Relaxed surfaces of MgZnCl4 (P21/c)

Miller indices refer to the conventional cell with roughly a = 7.1 Å, b = 6.5 Å, c = 12.8 Å, beta = 93.0°. A slab's termination, or an adsorbate's site, needn't be the most stable one. Unless it was free, the lattice is the bulk crystal's, which may come from another functional.

A (010) slab (32 Cl, 8 Mg and 8 Zn atoms), relaxed in r2SCAN:
48
Lattice="7.0814 0 0 -0.6067 12.6954 0 0 0 27.8589" pbc="T T F"
Cl 2.018 5.624 7.343
Cl 0.043 8.821 7.343
Cl 3.767 8.911 8.04
Zn 1.87 7.77 8.084
Cl 5.687 5.503 8.213
Mg 5.734 8.002 9.168
Mg 0.815 4.968 9.316
Cl 2.704 3.722 10.179
Zn 4.538 4.973 10.179
Cl 0.893 7.193 10.236
Cl 4.813 0.701 10.355
Cl 6.071 10.215 10.501
Cl 6.409 3.827 11.022
Cl 4.481 7.031 11.052
Cl 2.362 10.173 11.281
Zn 4.225 11.351 11.281
Cl 1.199 0.711 11.412
Mg 6.038 1.59 12.254
Mg 0.413 11.054 12.462
Cl 5.256 11.957 13.321
Zn 2.243 1.315 13.442
Cl 4.092 2.522 13.407
Cl 1.956 5.614 13.504
Cl 0.073 8.806 13.639
Cl 0.376 2.458 14.22
Zn 1.94 7.662 14.417
Cl 1.652 11.962 14.355
Cl 5.559 5.609 14.538
Cl 3.788 8.87 14.452
Mg 0.716 4.706 15.397
Mg 5.735 7.937 15.605
Cl 0.895 7.059 16.447
Cl 2.665 3.825 16.578
Zn 4.528 5.004 16.578
Cl 4.785 0.683 16.807
Cl 6.106 10.175 16.836
Cl 6.374 3.868 17.358
Cl 4.509 7.049 17.503
Cl 1.197 0.846 17.623
Cl 2.401 10.07 17.68
Zn 4.235 11.321 17.68
Mg 0.512 11.316 18.542
Mg 6.037 1.654 18.691
Cl 5.384 11.851 19.646
Zn 2.173 1.422 19.775
Cl 4.07 2.563 19.819
Cl 0.346 2.473 20.516
Cl 1.715 11.972 20.516

A (011) slab (32 Cl, 8 Mg and 8 Zn atoms), relaxed in r2SCAN:
48
Lattice="7.0814 0 0 -0.6067 14.1967 0 0 0 25.5702" pbc="T T F"
Cl 6.104 14.136 7.198
Cl 2.401 13.78 7.801
Cl 1.954 8.636 7.954
Zn 4.902 0.607 8.345
Cl 4.777 2.87 8.505
Cl 5.655 8.219 8.814
Mg 0.415 14.118 9.191
Cl 1.181 2.505 9.411
Cl 0.069 11.504 9.366
Mg 0.785 7.183 9.486
Zn 1.932 10.203 9.576
Cl 2.7 5.733 9.742
Cl 3.81 11.235 10.074
Zn 4.546 6.805 10.332
Cl 5.885 0.289 10.509
Cl 6.408 5.418 10.494
Mg 6.021 2.788 10.573
Mg 5.738 9.955 10.816
Cl 0.928 8.821 11.28
Cl 1.657 14.047 11.32
Zn 2.255 2.077 11.456
Cl 4.086 3.18 12.024
Cl 4.511 8.243 12.055
Cl 0.409 2.764 12.723
Cl 6.066 11.433 12.847
Cl 1.963 5.953 13.516
Cl 2.389 11.017 13.546
Zn 4.22 12.12 14.114
Cl 4.818 0.15 14.251
Cl 5.547 5.376 14.29
Mg 0.736 4.242 14.754
Mg 0.453 11.409 14.997
Cl 0.067 8.779 15.076
Cl 0.589 13.907 15.061
Zn 1.929 7.392 15.238
Cl 2.665 2.962 15.496
Cl 3.775 8.464 15.829
Zn 4.542 3.994 15.994
Mg 5.69 7.014 16.084
Cl 6.406 2.692 16.204
Cl 5.294 11.692 16.159
Mg 6.06 0.079 16.379
Cl 0.82 5.978 16.756
Cl 1.698 11.326 17.065
Zn 1.573 13.59 17.225
Cl 4.521 5.561 17.616
Cl 4.073 0.417 17.769
Cl 0.371 0.061 18.373

A (001) slab (16 Cl, 4 Mg and 4 Zn atoms), relaxed in r2SCAN:
24
Lattice="6.3539 0 0 0 7.0814 0 0 0 25.7529" pbc="T T F"
Cl 1.01 3.363 7.079
Cl 1.676 7.062 7.054
Mg 0.163 1.409 8.251
Zn 1.036 5.251 8.259
Cl 4.473 2.565 8.911
Cl 5.371 6.269 8.99
Cl 1.958 5.116 10.323
Cl 1.005 1.534 10.556
Zn 5.245 2.55 11.019
Mg 0.099 6.325 11.304
Cl 4.468 0.708 12.18
Cl 5.264 4.401 12.217
Cl 2.087 2.984 13.536
Cl 1.291 6.677 13.573
Mg 3.276 1.06 14.448
Zn 2.068 4.835 14.734
Cl 4.182 5.851 15.197
Cl 5.135 2.269 15.43
Cl 2.194 1.115 16.763
Cl 1.296 4.82 16.842
Zn 4.213 2.134 17.494
Mg 3.34 5.976 17.502
Cl 4.853 0.323 18.698
Cl 4.187 4.022 18.674

A (012) slab (48 Cl, 12 Mg and 12 Zn atoms), relaxed in r2SCAN with the first 40 atoms held:
72
Lattice="7.0814 0 0 -0.6067 17.9628 0 0 0 30.5392" pbc="T T F"
Cl 1.965 9.9 11.651
Cl 2.268 0.331 12.238
Mg 0.734 7.919 12.333
Mg 6.045 3.48 12.385
Cl 5.571 9.133 12.382
Cl 2.68 6.445 12.506
Cl 6.096 15.29 12.735
Zn 2.247 2.426 13.037
Cl 6.399 5.905 13.138
Cl 2.377 14.657 13.275
Zn 4.531 7.266 13.386
Zn 1.944 10.697 13.747
Cl 4.098 3.306 13.858
Cl 0.076 12.058 13.995
Zn 4.227 15.537 14.096
Cl 0.379 2.673 14.398
Cl 3.794 11.517 14.627
Mg 0.43 14.483 14.748
Cl 0.903 8.83 14.751
Mg 5.741 10.044 14.8
Cl 4.207 17.632 14.895
Cl 4.51 8.063 15.482
Cl 0.6 16.9 15.662
Cl 5.268 14.531 15.962
Cl 1.965 5.405 16.141
Cl 1.661 13.799 16.729
Mg 0.734 3.424 16.824
Cl 5.571 4.637 16.873
Mg 5.438 16.948 16.876
Cl 2.68 1.95 16.997
Cl 6.096 10.795 17.226
Zn 1.641 15.894 17.527
Cl 6.399 1.41 17.629
Cl 2.377 10.162 17.765
Zn 4.531 2.771 17.877
Zn 1.944 6.202 18.237
Cl 3.491 16.773 18.349
Cl 0.076 7.563 18.486
Zn 4.227 11.042 18.587
Cl -0.227 16.141 18.889
Cl 2.036 14.187 7.262
Cl 5.723 13.615 7.902
Cl 2.808 10.846 7.991
Mg 0.862 12.297 8.229
Cl 6.756 1.73 8.311
Cl 6.505 10.373 8.478
Cl 3.04 1.234 8.796
Zn 4.689 11.704 8.821
Zn 1.984 15.164 9.292
Cl 0.134 16.5 9.518
Zn 4.947 2.033 9.6
Cl 3.847 16.017 10.103
Mg 1.047 1.054 10.213
Mg 5.769 14.535 10.31
Cl 4.833 4.165 10.412
Cl 0.967 13.321 10.445
Cl 4.554 12.513 10.932
Cl 1.222 3.486 11.21
Cl 5.904 1.081 11.56
Mg 5.715 5.565 19.081
Cl 3.77 7.002 19.22
Cl 0.873 4.389 19.291
Mg 0.456 10.088 19.258
Cl 4.19 13.094 19.481
Cl 4.546 3.647 19.972
Cl 0.516 12.465 20.068
Cl 5.262 9.932 20.429
Cl 1.64 9.449 21.271
Mg 5.371 12.213 21.402
Zn 1.523 11.595 22.028
Cl 3.426 12.396 22.849
Cl -0.283 12.029 23.32
